Relaxed point defects in BaGe7P10 (P1)

Each is one defect in a periodic cell, named by the atoms that it adds and removes. Nearby atoms may have rearranged, and its site needn't be the most stable one. Unless it was free, the lattice is the bulk crystal's, which may come from another functional.

Ba in place of one P atom (Ba4Ge21P29, charge +4, atomic moments summing to 0.5 μB), loosely relaxed in r2SCAN:
54
Lattice="-2.8965 -5.1909 -7.7873 -7.642 -2.8428 7.791 -8.5772 8.0494 0.0036" pbc="T T T"
Ge -6.117 -2.566 -6.422
P -8.345 -2.396 -5.78
P -4.95 -4.066 -5
Ge -8.315 1.83 -4.932
Ge -11.484 0.051 -4.322
Ge -5.051 0.233 -4.209
P -10.496 2.12 -4.141
Ge -8.272 -1.496 -3.644
P -13.574 0.509 -3.371
P -7.192 0.548 -3.328
Ge -5.024 -3.145 -2.868
Ge -11.439 -3.232 -2.8
P -10.393 -1.151 -2.658
P -3.873 -1.109 -2.722
P -9.495 5.121 -2.51
Ge -8.176 -4.794 -1.984
P -7.145 -2.688 -1.977
Ge -10.499 3.027 -2.007
P -12.723 3.314 -1.362
P -6.386 3.346 -1.38
P -10.426 -4.72 -1.209
P -15.831 1.555 -0.695
Ba -0.747 -0.629 -0.618
P -9.397 1.525 -0.616
P -3.253 1.531 -0.635
Ba -12.816 -0.066 0.006
Ba -6.342 0.115 0.049
P -16.149 -1.317 0.603
P -9.541 -1.288 0.619
Ge -10.481 -3.326 0.746
P -3.433 -1.38 0.674
Ge -12.548 4.472 0.683
Ge -6.308 4.519 0.662
Ge -15.296 2.572 1.196
P -8.601 4.679 1.211
P -12.732 -3.275 1.343
P -6.256 -3.268 1.26
Ge -9.556 2.559 1.442
Ba -9.683 -6.607 1.555
P -11.814 2.687 2.008
P -14.69 0.979 2.752
P -8.306 1.115 2.821
Ge -3.228 -0.906 2.9
Ge -9.629 -0.784 2.867
Ge -6.269 -2.594 3.511
P -11.832 -0.43 3.546
P -5.398 -0.41 3.559
Ge -9.589 -4.216 3.704
Ge -11.759 3.657 4.132
P -8.454 -2.245 4.281
Ge -14.887 1.992 4.831
P -13.87 4.066 5.113
Ge -11.744 0.312 5.793
P -10.694 2.422 5.81

Ge in place of one Ba atom (Ba2Ge22P30, charge +2), loosely relaxed in r2SCAN:
54
Lattice="-2.8965 -5.1909 -7.7873 -7.642 -2.8428 7.791 -8.5772 8.0494 0.0036" pbc="T T T"
Ge -6.097 -2.589 -6.453
P -8.347 -2.419 -5.813
P -4.945 -4.121 -5.066
Ge -8.306 1.969 -4.992
Ge -5.052 0.197 -4.369
Ge -11.535 0.177 -4.339
P -10.577 2.307 -4.342
Ge -8.298 -1.428 -3.727
P -13.64 0.576 -3.387
P -7.18 0.588 -3.424
Ge -5.187 -3.147 -2.976
Ge -11.479 -3.302 -2.888
P -10.454 -1.183 -2.754
P -3.973 -1.178 -2.793
Ge -8.121 -4.798 -2.09
P -7.247 -2.636 -2.062
Ge -10.621 2.962 -2.093
P -9.573 5.132 -2.043
P -10.412 -4.82 -1.396
P -6.347 3.305 -1.383
P -13.097 3.36 -1.268
P -14.981 2.037 -0.864
P -9.519 1.514 -0.658
P -3.227 1.494 -0.66
Ge -11.176 -0.266 -0.502
Ba -0.254 -0.126 -0.043
Ba -6.282 0.072 0.008
P -3.301 -1.451 0.536
P -9.43 -1.578 0.64
P -16.125 -1.36 0.583
Ge -10.468 -3.663 0.651
Ge -6.313 4.506 0.654
Ge -12.696 4.481 0.816
P -12.748 -3.315 1.18
P -8.608 4.632 1.242
Ge -15.743 2.676 1.347
P -6.346 -3.202 1.372
Ge -9.67 2.545 1.436
P -9.496 -5.452 1.806
P -11.913 2.644 2.069
P -8.368 1.045 2.725
Ge -3.258 -0.947 2.771
P -14.677 1.099 2.768
Ge -9.644 -0.93 2.875
P -11.833 -0.463 3.473
P -5.429 -0.488 3.519
Ge -6.334 -2.646 3.613
Ge -9.546 -4.524 3.98
Ge -11.77 3.656 4.196
P -8.539 -2.436 4.368
Ge -15.011 1.937 4.906
P -13.911 4.015 5.186
Ge -11.714 0.278 5.741
P -10.671 2.403 5.87

Ge in place of one Ba atom (Ba2Ge22P30, charge +1, atomic moments summing to 0.5 μB), loosely relaxed in r2SCAN:
54
Lattice="-2.8965 -5.1909 -7.7873 -7.642 -2.8428 7.791 -8.5772 8.0494 0.0036" pbc="T T T"
Ge -6.1 -2.604 -6.449
P -8.349 -2.421 -5.819
P -4.932 -4.13 -5.069
Ge -8.329 1.953 -4.993
Ge -5.06 0.205 -4.365
Ge -11.5 0.201 -4.304
P -10.543 2.333 -4.292
Ge -8.261 -1.467 -3.71
P -13.617 0.565 -3.369
P -7.184 0.574 -3.421
Ge -11.521 -3.26 -2.879
Ge -5.09 -3.206 -2.94
P -4.015 -1.147 -2.765
P -10.421 -1.183 -2.737
Ge -8.209 -4.854 -2.073
P -7.206 -2.725 -2.067
Ge -10.564 3.085 -2.053
P -9.485 5.207 -2.038
P -10.475 -4.766 -1.397
P -12.859 3.278 -1.365
P -6.354 3.336 -1.39
P -15.481 1.738 -0.776
P -3.237 1.494 -0.667
P -9.447 1.559 -0.665
Ge -11.16 -0.208 -0.495
Ba -0.208 -0.088 -0.011
Ba -6.267 0.052 0.002
P -9.424 -1.559 0.646
P -3.298 -1.47 0.568
P -16.083 -1.357 0.566
Ge -10.488 -3.63 0.667
Ge -12.653 4.43 0.707
Ge -6.299 4.529 0.66
P -12.77 -3.313 1.186
P -6.338 -3.302 1.277
P -8.59 4.654 1.275
Ge -15.87 2.609 1.354
Ge -9.647 2.559 1.433
P -9.58 -5.397 1.903
P -11.889 2.643 2.039
P -14.7 1.081 2.739
P -8.373 1.06 2.75
Ge -3.244 -0.955 2.796
Ge -9.646 -0.913 2.877
Ge -6.317 -2.663 3.511
P -11.84 -0.451 3.472
P -5.43 -0.496 3.491
Ge -9.568 -4.447 4.046
Ge -11.76 3.673 4.149
P -8.495 -2.39 4.353
Ge -14.977 1.97 4.867
P -13.894 4.043 5.129
Ge -11.725 0.284 5.74
P -10.714 2.425 5.852

Ge in place of one P atom (Ba6Ge43P59, charge -1), relaxed in r2SCAN:
108
Lattice="-9.8473 5.2014 7.7922 -11.4737 2.8585 -7.7837 -5.4367 -10.887 7.7898" pbc="T T T"
P -13.449 3.927 -5.068
Ge -8.32 1.932 -4.95
Ge -11.385 0.178 -4.298
P -10.503 2.339 -4.245
Ge -14.618 -1.497 -3.685
P -13.522 0.548 -3.387
P -7.159 0.536 -3.394
P -10.36 -1.164 -2.685
P -13.539 -2.776 -2.057
P -15.747 5.265 -2.057
Ge -16.798 3.141 -2.03
Ge -10.416 3.134 -1.991
P -12.709 3.292 -1.396
P -15.973 1.509 -0.662
P -9.63 1.448 -0.637
Ba -16.911 -8 0.024
Ba -12.764 -0.008 0.019
Ba -6.399 0.038 -0.02
P -9.646 -1.463 0.604
P -16.029 -1.42 0.589
P -3.267 -1.429 0.604
P -18.221 6.614 0.615
Ge -16.795 -3.569 0.67
Ge -10.431 -3.6 0.688
Ge -19.005 4.476 0.678
Ge -12.638 4.453 0.67
P -19.078 -3.313 1.245
P -6.328 -3.319 1.241
P -12.706 -3.333 1.26
Ge -15.942 2.607 1.342
Ge -9.563 2.577 1.339
P -21.28 4.73 1.254
P -14.911 4.729 1.255
Ge -13.743 -5.453 1.364
P -9.579 -5.354 1.984
P -15.982 -5.299 1.992
P -18.173 2.724 1.99
P -11.797 2.712 1.992
P -12.498 -6.979 2.695
P -21.105 1.079 2.71
P -14.734 1.083 2.7
P -8.357 1.063 2.713
Ge -15.95 -0.925 2.82
Ge -9.587 -0.938 2.827
Ge -3.206 -0.927 2.832
Ge -19.055 -2.664 3.487
Ge -12.667 -2.689 3.508
Ge -6.28 -2.667 3.48
P -18.14 -0.503 3.51
P -11.772 -0.518 3.514
P -5.392 -0.502 3.506
Ge -14.867 5.374 3.498
Ge -22.275 -4.357 4.104
Ge -15.893 -4.384 4.145
Ge -9.516 -4.366 4.088
Ge -18.105 3.69 4.105
Ge -11.736 3.68 4.101
P -21.194 -2.298 4.386
P -14.818 -2.304 4.377
P -8.416 -2.319 4.381
Ge -6.3 -6.073 4.83
Ge -14.896 1.973 4.843
Ge -19.057 -6.065 4.866
Ge -12.711 -6.08 4.857
Ge -21.268 1.978 4.852
Ge -8.522 1.963 4.852
P -18.024 -3.985 5.087
P -11.601 -4.034 5.089
P -5.25 -4.007 5.09
P -13.839 4.034 5.106
P -8.414 -5.629 5.716
P -17.014 2.418 5.731
P -10.64 2.418 5.731
Ge -9.446 -7.77 5.769
Ge -24.431 0.294 5.76
Ge -18.062 0.289 5.753
Ge -11.685 0.289 5.751
Ge -14.808 -5.554 5.988
P -11.692 -7.568 6.374
P -5.365 -7.569 6.37
P -20.32 0.473 6.383
P -13.942 0.479 6.383
P -7.581 0.46 6.385
P -8.594 -9.389 7.134
P -23.586 -1.32 7.133
P -17.205 -1.332 7.113
P -10.844 -1.335 7.12
Ba -20.404 -2.836 7.775
Ba -14.013 -2.769 7.808
Ba -7.669 -2.842 7.78
P -17.284 -4.29 8.393
P -10.918 -4.278 8.388
Ge -11.689 -6.426 8.452
Ge -13.896 1.632 8.461
P -13.972 -6.175 9.039
Ge -8.618 -8.299 9.137
Ge -17.199 -0.247 9.121
Ge -10.831 -0.248 9.129
P -10.858 -8.174 9.769
P -13.061 -0.114 9.778
P -15.995 -1.774 10.484
Ge -17.223 -3.778 10.615
Ge -10.873 -3.773 10.613
Ge -13.93 -5.534 11.286
P -13.055 -3.359 11.301
P -19.404 -3.35 11.314
P -16.071 -5.162 12.187
P -12.899 -6.864 12.903
